Relaxed crystal structures

CuS (P63/mmc), no spin, relaxed in r2SCAN:
{"group": "P6_3/mmc", "cell": {"a": 3.769, "c": 16.339}, "sites": [["Cu", "2d", "1/3", "2/3", 0.75], ["Cu", "4f", "1/3", "2/3", 0.1067], ["S", "2c", "1/3", "2/3", 0.25], ["S", "4e", 0, 0, 0.0643]]}

Sr3Cu2Sc2O5S2 (I4/mmm), relaxed in PBE0:
{"group": "I4/mmm", "cell": {"a": 4.067, "c": 26.023}, "sites": [["Sr", "2a", 0, 0, 0], ["Sr", "4e", 0, 0, 0.1438], ["Cu", "4d", 0, 0.5, 0.25], ["Sc", "4e", 0, 0, 0.424], ["O", "2b", 0, 0, 0.5], ["O", "8g", 0, 0.5, 0.0861], ["S", "4e", 0, 0, 0.3018]]}

BaCuScTe3 (Cmcm), no spin, relaxed in r2SCAN:
{"group": "Cmcm", "cell": {"a": 4.345, "b": 14.813, "c": 11.057}, "sites": [["Ba", "4c", 0, 0.2486, 0.25], ["Cu", "4c", 0, 0.5336, 0.25], ["Sc", "4a", 0, 0, 0], ["Te", "4c", 0, 0.933, 0.25], ["Te", "8f", 0, 0.3686, 0.5534]]}

SrSc2O4 (Pnma), relaxed in PBEsol:
{"group": "Pnma", "cell": {"a": 9.628, "b": 3.171, "c": 11.228}, "sites": [["Sr", "4c", 0.2449, 0.25, 0.1536], ["Sc", "4c", 0.0707, 0.25, 0.3903], ["Sc", "4c", 0.0782, 0.25, 0.8936], ["O", "4c", 0.0744, 0.25, 0.5742], ["O", "4c", 0.2922, 0.25, 0.8395], ["O", "4c", 0.3827, 0.25, 0.5206], ["O", "4c", 0.4786, 0.25, 0.2833]]}

Sr2Sc2Ge2O (I4/mmm), relaxed in r2SCAN:
{"group": "I4/mmm", "cell": {"a": 4.395, "c": 16.365}, "sites": [["Sr", "4e", 0, 0, 0.1703], ["Sc", "4c", 0, 0.5, 0], ["Ge", "4e", 0, 0, 0.3826], ["O", "2a", 0, 0, 0]]}

SrS (Fm-3m), no spin, relaxed in r2SCAN:
{"group": "Fm-3m", "cell": {"a": 6.042}, "sites": [["Sr", "4a", 0, 0, 0], ["S", "4b", 0.5, 0.5, 0.5]]}
